Relaxed structures: Fd-3m Ge(110) on P213 OsSi(110)

3 cells of Ge(110) on 2 of OsSi(110), with [1-1-2] along [1-10]; the film is strained by −3.2% and −3.2% in the plane and +2.4% along its normal. The learned potential PET-MAD placed the film on the substrate, for up to three pairs of terminations. DFT then relaxed up to 6 Å on each side of the interface, with the rest of the substrate held and the rest of the film rigid, and the same atoms of each slab alone.

The interface (Ge66H6Os56Si56), relaxed in r2SCAN+rVV10:
184
Lattice="0 6.7093 0 -9.4883 0 0 0 0 60.48" pbc="T T F"
Si -6.626 3.384 7.321
Si -1.882 3.384 7.321
Si -7.579 0.673 7.948
Si -2.835 0.673 7.948
Os -8.927 2.669 7.883
Os -4.183 2.669 7.883
Os -5.261 0.17 8.656
Os -0.517 0.17 8.656
Os -7.592 5.117 8.696
Os -2.848 5.117 8.696
Si -5.136 4.556 9.28
Si -0.392 4.556 9.28
Os -6.537 2.534 9.559
Os -1.793 2.534 9.559
Si -9.061 1.802 10.098
Si -4.317 1.802 10.098
Si -6.682 6.692 10.563
Si -1.938 6.692 10.563
Si -7.507 3.993 11.177
Si -2.763 3.993 11.177
Os -8.917 5.882 11.161
Os -4.173 5.882 11.161
Os -7.691 1.683 12.019
Os -2.947 1.683 12.019
Os -5.323 3.368 12.006
Os -0.579 3.368 12.006
Si -5.153 1.099 12.829
Si -0.409 1.099 12.829
Os -6.522 5.872 12.829
Os -1.778 5.872 12.829
Si -9.079 5.032 13.407
Si -4.335 5.032 13.407
Si -6.707 3.355 13.928
Si -1.963 3.355 13.928
Si -7.525 0.578 14.506
Si -2.781 0.578 14.506
Os -8.894 2.515 14.506
Os -4.15 2.515 14.506
Os -5.338 0 15.346
Os -0.594 0 15.346
Os -7.71 5.032 15.343
Os -2.966 5.032 15.343
Os -6.522 2.517 16.183
Os -1.778 2.517 16.183
Si -5.153 4.454 16.183
Si -0.409 4.454 16.183
Si -9.079 1.677 16.761
Si -4.335 1.677 16.761
Si -6.707 0 17.282
Si -1.963 0 17.282
Si -7.525 3.933 17.86
Si -2.781 3.933 17.86
Os -8.894 5.869 17.86
Os -4.15 5.869 17.86
Os -7.71 1.677 18.698
Os -2.966 1.677 18.698
Os -5.338 3.355 18.7
Os -0.594 3.355 18.7
Si -5.153 1.099 19.538
Si -0.409 1.099 19.538
Os -6.522 5.872 19.538
Os -1.778 5.872 19.538
Si -9.079 5.032 20.116
Si -4.335 5.032 20.116
Si -6.707 3.355 20.637
Si -1.963 3.355 20.637
Si -7.525 0.578 21.215
Si -2.781 0.578 21.215
Os -8.894 2.515 21.215
Os -4.15 2.515 21.215
Os -5.338 0 22.055
Os -0.594 0 22.055
Os -7.71 5.032 22.053
Os -2.966 5.032 22.053
Os -6.522 2.517 22.892
Os -1.778 2.517 22.892
Si -5.153 4.454 22.892
Si -0.409 4.454 22.892
Si -9.079 1.677 23.471
Si -4.335 1.677 23.471
Si -6.707 0 23.991
Si -1.963 0 23.991
Si -7.525 3.933 24.57
Si -2.781 3.933 24.57
Os -8.894 5.869 24.57
Os -4.15 5.869 24.57
Os -7.697 1.667 25.4
Os -2.967 1.672 25.404
Os -0.57 3.345 25.418
Os -5.344 3.368 25.402
Si -5.189 1.086 26.198
Si -0.385 1.062 26.246
Os -1.796 5.854 26.209
Os -6.543 5.867 26.299
Si -9.065 5.052 26.85
Si -4.327 5.05 26.816
Si -1.999 3.288 27.28
Si -6.668 3.256 27.386
Si -2.836 0.495 27.919
Os -8.853 2.461 27.92
Os -4.213 2.467 27.885
Si -7.503 0.503 28.123
Os -2.927 4.918 28.735
Os -7.672 4.919 28.84
Os -0.636 6.685 28.76
Os -5.295 6.681 28.871
Si -5.181 4.39 29.33
Os -1.776 2.483 29.545
Si -0.421 4.409 29.461
Os -6.441 2.429 29.772
Si -9.144 1.652 30.147
Si -4.135 1.648 30.163
Ge -2.111 0.133 30.804
Ge -2.838 3.956 31.27
Ge -7.859 5.354 31.311
Ge -5.488 6.243 31.423
Ge -7.577 1.154 31.753
Ge -5.287 3.609 31.766
Ge -2.007 0.361 33.367
Ge -8.704 4.531 33.477
Ge -1.649 4.657 33.45
Ge -4.451 0.334 33.554
Ge -7.795 2.321 33.83
Ge -5.425 2.522 33.914
Ge -7.824 5.694 35.537
Ge -1.532 1.279 35.61
Ge -2.178 3.595 35.602
Ge -5.395 5.901 35.561
Ge -8.649 1.228 35.754
Ge -4.546 3.676 35.778
Ge -4.636 0.185 37.675
Ge -2.236 0.227 37.676
Ge -7.799 2.422 37.675
Ge -5.399 2.464 37.676
Ge -8.561 4.7 37.676
Ge -1.473 4.658 37.675
Ge -8.561 1.345 39.725
Ge -1.473 1.304 39.724
Ge -4.636 3.54 39.724
Ge -2.236 3.582 39.725
Ge -7.799 5.777 39.724
Ge -5.399 5.818 39.725
Ge -4.636 0.185 41.774
Ge -2.236 0.227 41.774
Ge -7.799 2.422 41.774
Ge -5.399 2.464 41.774
Ge -8.561 4.7 41.774
Ge -1.473 4.658 41.774
Ge -8.561 1.345 43.824
Ge -1.473 1.304 43.823
Ge -4.636 3.54 43.823
Ge -2.236 3.582 43.824
Ge -7.799 5.777 43.823
Ge -5.399 5.818 43.824
Ge -4.636 0.185 45.872
Ge -2.236 0.227 45.873
Ge -7.799 2.422 45.872
Ge -5.399 2.464 45.873
Ge -8.561 4.7 45.873
Ge -1.473 4.658 45.872
Ge -8.558 1.344 47.916
Ge -1.47 1.304 47.915
Ge -4.633 3.541 47.915
Ge -2.232 3.58 47.916
Ge -7.796 5.777 47.915
Ge -5.395 5.816 47.916
Ge -4.634 0.181 49.963
Ge -2.229 0.229 49.962
Ge -7.797 2.417 49.963
Ge -5.392 2.465 49.962
Ge -8.554 4.702 49.962
Ge -1.472 4.654 49.963
Ge -8.562 1.34 51.999
Ge -1.467 1.309 51.997
Ge -4.63 3.545 51.997
Ge -2.236 3.576 51.999
Ge -7.793 5.781 51.997
Ge -5.399 5.813 51.999
H -2.025 0.523 53.195
H -8.005 2.125 53.199
H -5.187 2.759 53.195
H -1.679 4.361 53.199
H -8.35 4.995 53.195
H -4.842 6.598 53.199

The strained slab of Fd-3m Ge(110) alone (Ge66H6), relaxed in r2SCAN+rVV10:
72
Lattice="0 6.7093 0 -9.4883 0 0 0 0 35.84" pbc="T T F"
Ge -8.393 1.596 6.9
Ge -2.068 3.833 6.9
Ge -5.23 6.069 6.9
Ge -1.205 1.696 7.715
Ge -4.368 3.933 7.715
Ge -7.53 6.169 7.715
Ge -4.667 0.152 9.254
Ge -2.242 0.229 9.341
Ge -7.829 2.388 9.254
Ge -5.405 2.465 9.342
Ge -1.504 4.625 9.254
Ge -8.568 4.702 9.342
Ge -1.478 1.303 11.401
Ge -8.564 1.35 11.354
Ge -4.641 3.539 11.401
Ge -2.238 3.587 11.353
Ge -7.803 5.776 11.401
Ge -5.401 5.823 11.354
Ge -4.648 0.176 13.424
Ge -2.248 0.218 13.424
Ge -7.811 2.412 13.424
Ge -5.411 2.454 13.424
Ge -1.485 4.649 13.424
Ge -8.573 4.691 13.424
Ge -8.573 1.336 15.474
Ge -1.485 1.294 15.473
Ge -4.648 3.531 15.473
Ge -2.248 3.572 15.474
Ge -7.811 5.767 15.473
Ge -5.411 5.809 15.474
Ge -4.648 0.176 17.523
Ge -2.248 0.218 17.523
Ge -7.811 2.412 17.523
Ge -5.411 2.454 17.523
Ge -1.485 4.649 17.523
Ge -8.573 4.691 17.523
Ge -8.573 1.336 19.572
Ge -1.485 1.294 19.572
Ge -4.648 3.531 19.572
Ge -2.248 3.572 19.572
Ge -7.811 5.767 19.572
Ge -5.411 5.809 19.572
Ge -4.648 0.176 21.621
Ge -2.248 0.218 21.622
Ge -7.811 2.412 21.621
Ge -5.411 2.454 21.622
Ge -1.485 4.649 21.621
Ge -8.573 4.691 21.622
Ge -8.57 1.334 23.665
Ge -1.483 1.295 23.664
Ge -4.645 3.531 23.664
Ge -2.245 3.571 23.665
Ge -7.808 5.768 23.664
Ge -5.408 5.807 23.665
Ge -4.647 0.171 25.712
Ge -2.241 0.219 25.71
Ge -7.809 2.408 25.712
Ge -5.404 2.456 25.71
Ge -1.484 4.644 25.712
Ge -8.567 4.692 25.71
Ge -8.574 1.33 27.748
Ge -1.479 1.299 27.746
Ge -4.642 3.535 27.746
Ge -2.248 3.567 27.748
Ge -7.805 5.772 27.746
Ge -5.411 5.803 27.748
H -2.037 0.513 28.944
H -8.017 2.115 28.948
H -5.2 2.749 28.944
H -1.691 4.352 28.948
H -8.362 4.986 28.944
H -4.854 6.588 28.948
